Relaxed point defects in BaCaYAlPo5 (Cmc21)

Each is one defect in a periodic cell, named by the atoms that it adds and removes. Nearby atoms may have rearranged, and its site needn't be the most stable one. Unless it was free, the lattice is the bulk crystal's, which may come from another functional.

One interstitial H atom (Al6Ba6Ca6HPo30Y6, charge +1), loosely relaxed in r2SCAN:
55
Lattice="-6.7028 -10.3478 0 6.7028 -10.3478 0 0 0 14.2116" pbc="T T T"
Ba -0.03 -18.228 0.099
Po -0.012 -14.535 0.074
Ba -2.257 -7.889 0.099
Ba 2.218 -7.855 0.118
Po -2.271 -4.196 0.076
Po 2.209 -4.158 0.073
Po -0.027 -0.843 2.044
Po -2.242 -11.187 2.051
Po 2.228 -11.186 2.058
Y -2.243 -14.46 2.259
Y 2.219 -14.455 2.26
Y -0.034 -4.116 2.266
Po -4.495 -7.18 2.772
Po -0.024 -7.18 2.772
Po 4.457 -7.173 2.769
Al -4.495 -11.522 3.643
Al 0.005 -11.522 3.661
Al 4.444 -11.524 3.677
Po -0.001 -14.136 4.532
Po -2.257 -3.783 4.549
Po 2.217 -3.782 4.522
Ca -0.026 -18.048 5.14
Ca -2.247 -7.695 5.135
Ca 2.235 -7.697 5.107
Po -4.493 -10.064 5.885
Po 0.025 -10.057 5.892
Po 4.449 -10.083 5.918
Ba -2.208 -12.643 7.02
Ba -0.005 -2.345 7.14
Po -2.267 -16.422 7.164
Po 2.224 -16.435 7.194
Ba 2.223 -12.757 7.246
Po 0.007 -6.084 7.178
Po -0.012 -19.788 9.151
Po 2.221 -9.557 9.203
Po -2.247 -9.423 9.156
Y -0.034 -16.497 9.346
Y 2.22 -6.399 9.319
Y -2.234 -6.158 9.354
Po -4.214 -13.539 9.875
Po -0.163 -13.418 9.886
Po 4.539 -13.422 9.906
H 0.722 -2.824 10.07
Al -4.488 -9.053 10.745
Al -0.034 -9.107 10.79
Al 4.475 -9.136 10.795
Po -2.263 -16.866 11.622
Po 2.218 -16.799 11.629
Po 0.01 -6.483 11.621
Ca 2.184 -12.92 12.213
Ca -2.195 -12.772 12.537
Ca -0.113 -2.467 12.527
Po -4.516 -10.511 12.986
Po 0.021 -10.496 13.062
Po 4.379 -10.52 13.067

One interstitial H atom (Al6Ba6Ca6HPo30Y6, charge -1), relaxed in r2SCAN:
55
Lattice="-6.7028 -10.3478 0 6.7028 -10.3478 0 0 0 14.2116" pbc="T T T"
Ba -0.017 -18.231 0.117
Po -0.06 -14.529 0.126
Ba 2.232 -7.989 0.12
Ba -2.224 -7.886 0.115
Po -2.176 -4.186 0.126
Po 2.234 -11.203 2.094
Po -2.145 -11.107 2.146
Po -0.088 -0.771 2.133
Y 2.237 -14.473 2.241
H -4.466 -13.077 2.212
Y -2.506 -14.263 2.258
Y 0.282 -3.926 2.261
Po -4.476 -7.197 2.764
Po 0.003 -7.095 2.759
Po 4.452 -7.083 2.761
Al -4.472 -11.868 3.553
Al 0.039 -11.559 3.73
Al 4.43 -11.564 3.724
Po -0.039 -14.169 4.502
Po -2.188 -3.824 4.501
Po 2.234 -3.986 4.865
Ca -0.003 -18.18 5.097
Ca -2.237 -7.844 5.094
Ca 2.233 -7.685 5.081
Po -4.473 -10.239 5.779
Po 0.045 -10.097 5.96
Po 4.425 -10.097 5.951
Po 2.238 -16.539 7.148
Po -2.196 -16.521 7.2
Ba -2.213 -12.75 7.209
Ba 2.236 -12.809 7.16
Po -0.03 -6.174 7.2
Ba -0.02 -2.403 7.211
Po 0.028 -19.849 9.174
Po -2.264 -9.502 9.174
Po 2.236 -9.496 9.173
Y 2.238 -6.225 9.345
Y 0.023 -16.572 9.353
Y -2.249 -6.225 9.353
Po -4.466 -13.493 9.87
Po 0.032 -13.5 9.886
Po 4.444 -13.5 9.889
Al -4.472 -9.174 10.825
Al -0.013 -9.167 10.769
Al 4.477 -9.168 10.772
Po -2.221 -16.91 11.625
Po -0.009 -6.562 11.626
Po 2.235 -16.895 11.663
Ca -2.22 -12.954 12.245
Ca 2.234 -12.975 12.327
Ca -0.014 -2.61 12.25
Po -0.021 -10.584 13.026
Po 4.479 -10.585 13.03
Po -4.475 -10.591 13.083
Po 2.235 -4.379 14.059

One interstitial H atom (Al6Ba6Ca6HPo30Y6, atomic moments summing to 0.5 μB), loosely relaxed in r2SCAN:
55
Lattice="-6.7028 -10.3478 0 6.7028 -10.3478 0 0 0 14.2116" pbc="T T T"
Ba -0.023 -18.243 0.08
Po -0.057 -14.54 0.123
Ba 2.23 -8.004 0.078
Ba -2.228 -7.896 0.082
Po -2.175 -4.194 0.125
Po 2.225 -11.192 2.097
Po -2.151 -11.09 2.144
Po -0.091 -0.761 2.135
Y 2.237 -14.44 2.232
Y -2.511 -14.241 2.24
Y 0.286 -3.913 2.244
H -4.47 -13.04 2.265
Po -4.479 -7.182 2.768
Po 0.01 -7.093 2.76
Po 4.447 -7.072 2.764
Al -4.47 -11.862 3.549
Al 0.035 -11.568 3.738
Al 4.429 -11.571 3.73
Po -0.04 -14.188 4.494
Po -2.183 -3.84 4.492
Po 2.237 -3.996 4.845
Ca 0.006 -18.208 5.14
Ca -2.237 -7.872 5.138
Ca 2.236 -7.71 5.129
Po -4.47 -10.247 5.774
Po 0.054 -10.103 5.966
Po 4.427 -10.104 5.958
Po 2.232 -16.536 7.143
Po -2.201 -16.512 7.186
Ba 2.235 -12.808 7.176
Ba -2.214 -12.749 7.226
Po -0.034 -6.176 7.191
Ba -0.02 -2.409 7.225
Po 0.024 -19.846 9.172
Po -2.263 -9.494 9.176
Po 2.233 -9.498 9.173
Y -2.253 -6.231 9.344
Y 2.236 -6.232 9.344
Y 0.02 -16.582 9.353
Po -4.461 -13.492 9.866
Po 0.036 -13.501 9.889
Po 4.447 -13.502 9.89
Al -4.469 -9.164 10.825
Al -0.009 -9.152 10.774
Al 4.479 -9.162 10.773
Po -2.214 -16.898 11.616
Po -0.013 -6.539 11.622
Po 2.239 -16.879 11.657
Ca -2.218 -12.961 12.244
Ca -0.009 -2.613 12.248
Ca 2.236 -12.973 12.328
Po -0.021 -10.586 13.025
Po 4.483 -10.59 13.027
Po -4.474 -10.591 13.08
Po 2.235 -4.396 14.052
